Relaxed structures: Fm-3m Pt(111) on F-43m ZnTe(111)A

9 cells of Pt(111) on 4 of ZnTe(111)A, with [1-10] along [10-1]; the film is strained by +3.1% and +3.1% in the plane and −3.6% along its normal. The learned potential PET-MAD placed the film on the substrate, for up to three pairs of terminations. DFT then relaxed up to 6 Å on each side of the interface, with the rest of the substrate held and the rest of the film rigid, and the same atoms of each slab alone.

The interface (Pt54Te28Zn28), relaxed in r2SCAN+rVV10:
110
Lattice="8.606 0 0 4.303 7.453 0 0 0 50.4" pbc="T T F"
Te 4.363 2.514 7.388
Te 8.567 2.516 7.387
Te 6.464 6.159 7.385
Zn 0.505 0.29 8.539
Zn 3.817 0.288 8.536
Zn 2.161 3.158 8.534
Zn 6.464 3.732 8.501
Te 6.459 3.728 11.127
Te 10.761 3.743 11.091
Te 8.62 7.446 11.095
Te 12.898 7.447 11.095
Zn 2.152 1.244 11.985
Zn 6.455 1.262 11.978
Zn 4.322 4.961 11.978
Zn 8.593 4.961 11.977
Te 2.152 1.242 14.613
Te 6.455 1.242 14.613
Te 4.303 4.969 14.613
Te 8.606 4.969 14.613
Zn 4.303 2.484 15.491
Zn 8.606 2.484 15.491
Zn 6.455 6.211 15.491
Zn 10.758 6.211 15.491
Te 4.303 2.484 18.126
Te 8.606 2.484 18.126
Te 6.455 6.211 18.126
Te 10.758 6.211 18.126
Zn 0 0 19.004
Zn 4.303 0 19.004
Zn 2.152 3.726 19.004
Zn 6.455 3.726 19.004
Te 0 0 21.64
Te 4.303 0 21.64
Te 2.151 3.726 21.64
Te 6.455 3.726 21.64
Zn 2.152 1.242 22.518
Zn 6.455 1.242 22.518
Zn 4.303 4.969 22.518
Zn 8.606 4.969 22.518
Te 2.152 1.242 25.153
Te 6.455 1.242 25.153
Te 4.303 4.969 25.153
Te 8.606 4.969 25.153
Zn 4.296 2.486 25.976
Zn 8.601 2.495 26.007
Zn 6.45 6.188 26.072
Zn 10.767 6.219 26.056
Te 4.996 2.541 28.514
Te 8.229 2.518 28.632
Te 10.676 5.864 28.661
Te 6.303 6.48 28.679
Zn 8.214 0.127 29.974
Zn 4.131 4.658 30.033
Zn 5.321 0.355 30.077
Zn 7.199 4.509 30.132
Te 2.345 1.997 30.194
Pt 5.47 3.625 32.042
Pt 0.988 1.034 32.143
Pt 3.981 1.104 32.095
Pt 6.815 1.118 32.057
Pt 2.526 3.739 32.069
Pt 3.954 6.109 32.109
Pt 9.668 6.095 32.094
Pt 8.299 3.574 32.168
Pt 6.846 6.087 32.151
Pt 5.38 0.296 34.334
Pt 3.972 2.791 34.313
Pt 6.812 2.768 34.339
Pt 11.124 5.251 34.338
Pt 2.526 0.3 34.365
Pt 8.237 0.288 34.358
Pt 9.728 2.765 34.354
Pt 8.262 5.25 34.375
Pt 5.388 5.255 34.351
Pt 2.53 1.946 36.528
Pt 5.387 1.938 36.511
Pt 8.26 1.945 36.523
Pt 3.945 4.426 36.516
Pt 6.817 4.42 36.534
Pt 9.694 4.426 36.53
Pt 5.38 6.912 36.53
Pt 8.255 6.912 36.533
Pt 11.113 6.911 36.538
Pt 1.054 1.099 38.686
Pt 3.923 1.099 38.686
Pt 6.792 1.099 38.686
Pt 2.488 3.584 38.686
Pt 5.357 3.584 38.686
Pt 8.226 3.584 38.686
Pt 3.923 6.068 38.686
Pt 6.791 6.068 38.686
Pt 9.66 6.068 38.686
Pt 2.49 0.273 40.851
Pt 5.358 0.273 40.851
Pt 8.227 0.273 40.851
Pt 3.924 2.757 40.851
Pt 6.793 2.757 40.851
Pt 9.661 2.757 40.851
Pt 5.358 5.242 40.851
Pt 8.227 5.242 40.851
Pt 11.096 5.242 40.851
Pt 2.492 1.933 43.051
Pt 5.361 1.933 43.051
Pt 8.23 1.933 43.051
Pt 3.927 4.417 43.051
Pt 6.795 4.417 43.051
Pt 9.664 4.417 43.051
Pt 5.361 6.902 43.051
Pt 8.23 6.902 43.051
Pt 11.098 6.902 43.051

The strained slab of Fm-3m Pt(111) alone (Pt54), relaxed in r2SCAN+rVV10:
54
Lattice="8.606 0 0 4.303 7.453 0 0 0 24" pbc="T T F"
Pt 1.093 1.119 6.572
Pt 3.962 1.119 6.572
Pt 6.83 1.119 6.572
Pt 2.527 3.603 6.572
Pt 5.396 3.603 6.572
Pt 8.265 3.603 6.572
Pt 3.962 6.087 6.572
Pt 6.83 6.087 6.572
Pt 9.699 6.087 6.572
Pt 2.537 0.296 8.779
Pt 5.405 0.296 8.779
Pt 8.274 0.296 8.779
Pt 3.971 2.78 8.779
Pt 6.84 2.78 8.779
Pt 9.708 2.78 8.779
Pt 5.405 5.264 8.779
Pt 8.274 5.264 8.779
Pt 11.143 5.264 8.779
Pt 2.533 1.95 10.928
Pt 5.402 1.95 10.928
Pt 8.27 1.95 10.928
Pt 3.967 4.434 10.928
Pt 6.836 4.434 10.928
Pt 9.705 4.434 10.928
Pt 5.402 6.919 10.928
Pt 8.27 6.919 10.928
Pt 11.139 6.919 10.928
Pt 1.081 1.112 13.084
Pt 3.95 1.112 13.084
Pt 6.819 1.112 13.084
Pt 2.516 3.596 13.084
Pt 5.384 3.596 13.084
Pt 8.253 3.596 13.084
Pt 3.95 6.081 13.084
Pt 6.819 6.081 13.084
Pt 9.687 6.081 13.084
Pt 2.517 0.286 15.248
Pt 5.386 0.286 15.248
Pt 8.254 0.286 15.248
Pt 3.951 2.77 15.248
Pt 6.82 2.77 15.248
Pt 9.689 2.77 15.248
Pt 5.386 5.255 15.248
Pt 8.254 5.255 15.248
Pt 11.123 5.255 15.248
Pt 2.52 1.946 17.449
Pt 5.388 1.946 17.449
Pt 8.257 1.946 17.449
Pt 3.954 4.43 17.449
Pt 6.823 4.43 17.449
Pt 9.691 4.43 17.449
Pt 5.388 6.915 17.449
Pt 8.257 6.915 17.449
Pt 11.126 6.915 17.449

The interface (Pt54Te28Zn28), relaxed in r2SCAN+rVV10:
110
Lattice="8.606 0 0 4.303 7.453 0 0 0 50.4" pbc="T T F"
Zn 4.48 4.846 7.414
Te 8.591 2.471 8.207
Te 10.942 6.079 8.221
Te 4.25 2.465 8.425
Te 6.422 6.269 8.376
Zn 8.791 7.333 9.084
Zn 8.577 0.162 9.342
Zn 6.592 3.674 9.3
Zn 10.587 3.662 9.343
Te 8.615 7.445 11.782
Te 8.598 0 11.944
Te 6.452 3.727 11.912
Te 10.753 3.731 11.951
Zn 2.152 1.242 12.766
Zn 6.455 1.242 12.766
Zn 4.303 4.969 12.766
Zn 8.606 4.969 12.766
Te 2.152 1.242 15.401
Te 6.455 1.242 15.401
Te 4.303 4.969 15.401
Te 8.606 4.969 15.401
Zn 4.303 2.484 16.279
Zn 8.606 2.484 16.279
Zn 6.455 6.211 16.279
Zn 10.758 6.211 16.279
Te 4.303 2.484 18.914
Te 8.606 2.484 18.914
Te 6.455 6.211 18.914
Te 10.758 6.211 18.914
Zn 0 0 19.792
Zn 4.303 0 19.792
Zn 2.152 3.726 19.792
Zn 6.455 3.726 19.792
Te 0 0 22.427
Te 4.303 0 22.427
Te 2.151 3.726 22.427
Te 6.455 3.726 22.427
Zn 2.152 1.242 23.306
Zn 6.455 1.242 23.306
Zn 4.303 4.969 23.306
Zn 8.606 4.969 23.306
Te 2.074 1.223 25.936
Te 6.439 1.248 25.889
Te 4.278 5.035 25.94
Te 8.515 5.021 25.99
Zn 4.262 2.5 26.545
Zn 8.534 2.54 26.788
Zn 10.673 6.237 26.8
Zn 6.39 6.239 27.015
Te 4.293 2.449 29.152
Te 8.847 2.038 29.354
Te 11.258 6.202 29.366
Zn 4.816 0.081 30.041
Zn 6.606 3.183 30.02
Te 6.454 6.188 29.994
Zn 10.675 3.755 30.132
Pt 7.935 2.037 31.975
Pt 4.982 2.075 31.99
Pt 10.784 6.981 31.986
Pt 3.574 4.516 32.145
Pt 6.44 4.506 32.092
Pt 7.872 7.037 32.111
Pt 4.945 7.059 32.072
Pt 2.153 2.059 32.158
Pt 9.3 4.543 32.187
Pt 6.428 2.874 34.249
Pt 2.103 0.387 34.344
Pt 4.991 0.389 34.253
Pt 7.856 0.39 34.253
Pt 3.579 2.868 34.337
Pt 9.262 2.863 34.348
Pt 4.993 5.372 34.337
Pt 10.73 5.391 34.341
Pt 7.834 5.368 34.359
Pt 6.409 1.221 36.433
Pt 3.556 1.213 36.469
Pt 9.26 1.216 36.483
Pt 4.992 3.695 36.471
Pt 7.825 3.693 36.482
Pt 10.716 3.707 36.477
Pt 6.406 6.195 36.507
Pt 9.281 6.212 36.477
Pt 12.144 6.214 36.481
Pt 2.12 2.06 38.634
Pt 4.989 2.06 38.634
Pt 7.858 2.06 38.634
Pt 3.555 4.545 38.634
Pt 6.423 4.545 38.634
Pt 9.292 4.545 38.634
Pt 4.989 7.029 38.634
Pt 7.858 7.029 38.634
Pt 10.726 7.029 38.634
Pt 2.122 0.402 40.798
Pt 4.99 0.402 40.798
Pt 7.859 0.402 40.798
Pt 3.556 2.886 40.798
Pt 6.425 2.886 40.798
Pt 9.293 2.886 40.798
Pt 4.99 5.371 40.798
Pt 7.859 5.371 40.798
Pt 10.728 5.371 40.798
Pt 3.558 1.227 42.999
Pt 6.427 1.227 42.999
Pt 9.296 1.227 42.999
Pt 4.993 3.711 42.999
Pt 7.862 3.711 42.999
Pt 10.73 3.711 42.999
Pt 6.427 6.195 42.999
Pt 9.296 6.195 42.999
Pt 12.165 6.195 42.999
